Relaxed surfaces of SrCa3O4 (R-3m)

Miller indices refer to the conventional cell with roughly a = 3.5 Å, c = 33.9 Å. A slab's termination, or an adsorbate's site, needn't be the most stable one. Unless it was free, the lattice is the bulk crystal's, which may come from another functional.

A (01-18) slab (9 Ca, 12 O and 3 Sr atoms), relaxed in r2SCAN:
24
Lattice="3.4529 0 0 0 13.8348 0 0 0 20.4376" pbc="T T F"
Sr 1.726 5.247 7.638
Ca 1.726 1.665 7.848
O 0 3.369 7.751
O 0 7.079 7.803
Ca 1.726 8.755 7.85
O 0 10.445 7.883
Ca 1.726 12.13 7.89
O 0 13.821 7.905
O 1.726 1.65 10.249
Sr 0 3.493 10.219
O 1.726 5.337 10.189
Ca 0 7.007 10.176
O 1.726 8.717 10.197
Ca 0 10.411 10.219
O 1.726 12.105 10.24
Ca 0 13.814 10.262
O 0 7.001 12.532
Ca 1.726 8.691 12.547
Ca 1.726 5.321 12.59
O 0 10.376 12.555
Ca 1.726 12.066 12.587
O 0 13.743 12.635
O 0 3.618 12.687
Sr 1.726 1.739 12.799

A (01-18) slab with F added as an adsorbate (18 Ca, 1 F, 24 O and 6 Sr atoms, net moment 0.7 μB), relaxed in r2SCAN with the first 32 atoms held:
49
Lattice="6.9059 0 0 0 13.8348 0 0 0 20.4376" pbc="T T F"
Sr 1.726 5.247 6.388
Sr 5.179 5.247 6.388
O 0 3.369 6.501
O 3.453 3.369 6.501
Ca 1.726 1.665 6.598
Ca 5.179 1.665 6.598
O 0 7.079 6.553
O 3.453 7.079 6.553
Ca 1.726 8.755 6.6
Ca 5.179 8.755 6.6
O 0 10.445 6.633
O 3.453 10.445 6.633
Ca 1.726 12.13 6.64
Ca 5.179 12.13 6.64
O 0 13.821 6.655
O 3.453 13.821 6.655
O 1.726 5.337 8.939
O 5.179 5.337 8.939
Ca 0 7.007 8.926
Ca 3.453 7.007 8.926
O 1.726 8.717 8.947
O 5.179 8.717 8.947
O 1.726 1.65 8.999
O 5.179 1.65 8.999
Sr 0 3.493 8.969
Sr 3.453 3.493 8.969
Ca 0 10.411 8.969
Ca 3.453 10.411 8.969
O 1.726 12.105 8.99
O 5.179 12.105 8.99
Ca 0 13.814 9.012
Ca 3.453 13.814 9.012
O 0.001 3.739 11.32
Ca 1.747 5.346 11.344
Ca 5.158 5.347 11.344
O 0 7.019 11.276
O 3.453 7.018 11.272
Ca 1.724 8.703 11.303
Ca 5.181 8.703 11.304
O -0.001 10.35 11.299
O 3.452 10.358 11.295
Ca 1.726 12.073 11.344
Ca 5.179 12.074 11.344
O 0.001 13.638 11.282
O 3.453 13.715 11.409
O 3.453 3.67 11.451
Sr 1.676 1.717 11.756
Sr 5.232 1.717 11.756
F 0 1.841 13.424

A (01-18) slab with F added as an adsorbate (18 Ca, 1 F, 24 O and 6 Sr atoms, net moment 1 μB), relaxed in r2SCAN with the first 32 atoms held:
49
Lattice="6.9059 0 0 0 13.8348 0 0 0 20.4376" pbc="T T F"
Sr 1.726 5.247 6.388
Sr 5.179 5.247 6.388
O 0 3.369 6.501
O 3.453 3.369 6.501
Ca 1.726 1.665 6.598
Ca 5.179 1.665 6.598
O 0 7.079 6.553
O 3.453 7.079 6.553
Ca 1.726 8.755 6.6
Ca 5.179 8.755 6.6
O 0 10.445 6.633
O 3.453 10.445 6.633
Ca 1.726 12.13 6.64
Ca 5.179 12.13 6.64
O 0 13.821 6.655
O 3.453 13.821 6.655
O 1.726 5.337 8.939
O 5.179 5.337 8.939
Ca 0 7.007 8.926
Ca 3.453 7.007 8.926
O 1.726 8.717 8.947
O 5.179 8.717 8.947
O 1.726 1.65 8.999
O 5.179 1.65 8.999
Sr 0 3.493 8.969
Sr 3.453 3.493 8.969
Ca 0 10.411 8.969
Ca 3.453 10.411 8.969
O 1.726 12.105 8.99
O 5.179 12.105 8.99
Ca 0 13.814 9.012
Ca 3.453 13.814 9.012
O 3.592 6.99 11.196
O 6.808 6.999 11.214
Ca 5.248 8.751 11.31
O 0.01 10.38 11.32
O 3.464 10.373 11.31
Ca 1.734 12.064 11.339
Ca 5.176 12.077 11.341
O 3.467 3.62 11.443
Ca 5.254 5.252 11.361
Ca 1.692 8.68 11.425
O 0.003 13.744 11.381
O 3.459 13.743 11.381
O 0.012 3.616 11.455
Ca 1.698 5.335 11.484
Sr 1.737 1.74 11.55
Sr 5.183 1.725 11.555
F 2.223 7.031 12.949

A (01-18) slab with F added as an adsorbate (18 Ca, 1 F, 24 O and 6 Sr atoms, net moment 0.9 μB), relaxed in r2SCAN with the first 32 atoms held:
49
Lattice="6.9059 0 0 0 13.8348 0 0 0 20.4376" pbc="T T F"
Sr 1.726 5.247 6.388
Sr 5.179 5.247 6.388
O 0 3.369 6.501
O 3.453 3.369 6.501
Ca 1.726 1.665 6.598
Ca 5.179 1.665 6.598
O 0 7.079 6.553
O 3.453 7.079 6.553
Ca 1.726 8.755 6.6
Ca 5.179 8.755 6.6
O 0 10.445 6.633
O 3.453 10.445 6.633
Ca 1.726 12.13 6.64
Ca 5.179 12.13 6.64
O 0 13.821 6.655
O 3.453 13.821 6.655
O 1.726 5.337 8.939
O 5.179 5.337 8.939
Ca 0 7.007 8.926
Ca 3.453 7.007 8.926
O 1.726 8.717 8.947
O 5.179 8.717 8.947
O 1.726 1.65 8.999
O 5.179 1.65 8.999
Sr 0 3.493 8.969
Sr 3.453 3.493 8.969
Ca 0 10.411 8.969
Ca 3.453 10.411 8.969
O 1.726 12.105 8.99
O 5.179 12.105 8.99
Ca 0 13.814 9.012
Ca 3.453 13.814 9.012
Ca 1.727 5.309 11.347
Ca 5.179 5.335 11.348
O 3.456 7.002 11.279
O 6.903 7.002 11.279
Ca 1.727 8.703 11.303
Ca 5.179 8.69 11.308
O 3.454 10.372 11.315
O 6.905 10.372 11.316
Ca 5.182 12.035 11.343
O 3.579 13.758 11.275
O 6.781 13.758 11.276
O 3.453 3.628 11.45
O 0.001 3.628 11.45
Ca 1.725 12.111 11.533
Sr 5.182 1.795 11.57
Sr 1.726 1.662 11.723
F 1.742 13.613 13.232

A (01-18) slab (18 Ca, 24 O and 6 Sr atoms), relaxed in HSE06+D4 with the first 32 atoms held:
48
Lattice="6.9059 0 0 0 13.8348 0 0 0 20.4376" pbc="T T F"
Sr 1.726 5.247 6.388
Sr 5.179 5.247 6.388
O 0 3.369 6.501
O 3.453 3.369 6.501
Ca 1.726 1.665 6.598
Ca 5.179 1.665 6.598
O 0 7.079 6.553
O 3.453 7.079 6.553
Ca 1.726 8.755 6.6
Ca 5.179 8.755 6.6
O 0 10.445 6.633
O 3.453 10.445 6.633
Ca 1.726 12.13 6.64
Ca 5.179 12.13 6.64
O 0 13.821 6.655
O 3.453 13.821 6.655
O 1.726 5.337 8.939
O 5.179 5.337 8.939
Ca 0 7.007 8.926
Ca 3.453 7.007 8.926
O 1.726 8.717 8.947
O 5.179 8.717 8.947
O 1.726 1.65 8.999
O 5.179 1.65 8.999
Sr 0 3.493 8.969
Sr 3.453 3.493 8.969
Ca 0 10.411 8.969
Ca 3.453 10.411 8.969
O 1.726 12.105 8.99
O 5.179 12.105 8.99
Ca 0 13.814 9.012
Ca 3.453 13.814 9.012
Ca 1.726 5.322 11.323
Ca 5.179 5.322 11.323
O 0 7 11.275
O 3.453 7 11.275
Ca 1.726 8.692 11.283
Ca 5.179 8.692 11.283
O 0 10.378 11.298
O 3.453 10.378 11.298
Ca 1.726 12.069 11.324
Ca 5.179 12.069 11.324
O 0 3.615 11.42
O 3.453 3.615 11.42
O 0 13.748 11.375
O 3.453 13.748 11.375
Sr 1.726 1.74 11.523
Sr 5.179 1.74 11.523

A (01-18) slab with F added as an adsorbate (18 Ca, 1 F, 24 O and 6 Sr atoms, net moment 1 μB), relaxed in HSE06+D4 with the first 32 atoms held:
49
Lattice="6.9059 0 0 0 13.8348 0 0 0 20.4376" pbc="T T F"
Sr 1.726 5.247 6.388
Sr 5.179 5.247 6.388
O 0 3.369 6.501
O 3.453 3.369 6.501
Ca 1.726 1.665 6.598
Ca 5.179 1.665 6.598
O 0 7.079 6.553
O 3.453 7.079 6.553
Ca 1.726 8.755 6.6
Ca 5.179 8.755 6.6
O 0 10.445 6.633
O 3.453 10.445 6.633
Ca 1.726 12.13 6.64
Ca 5.179 12.13 6.64
O 0 13.821 6.655
O 3.453 13.821 6.655
O 1.726 5.337 8.939
O 5.179 5.337 8.939
Ca 0 7.007 8.926
Ca 3.453 7.007 8.926
O 1.726 8.717 8.947
O 5.179 8.717 8.947
O 1.726 1.65 8.999
O 5.179 1.65 8.999
Sr 0 3.493 8.969
Sr 3.453 3.493 8.969
Ca 0 10.411 8.969
Ca 3.453 10.411 8.969
O 1.726 12.105 8.99
O 5.179 12.105 8.99
Ca 0 13.814 9.012
Ca 3.453 13.814 9.012
O 0.001 3.735 11.336
Ca 1.806 5.399 11.348
Ca 5.099 5.4 11.348
O 0 6.986 11.275
O 3.453 7.016 11.274
Ca 1.72 8.723 11.287
Ca 5.186 8.723 11.287
O -0.001 10.349 11.294
O 3.452 10.355 11.289
Ca 1.721 12.066 11.322
Ca 5.185 12.067 11.322
O 0.001 13.676 11.311
O 3.453 3.687 11.427
O 3.453 13.722 11.402
Sr 1.721 1.669 11.675
Sr 5.186 1.669 11.676
F 0 2.323 13.206
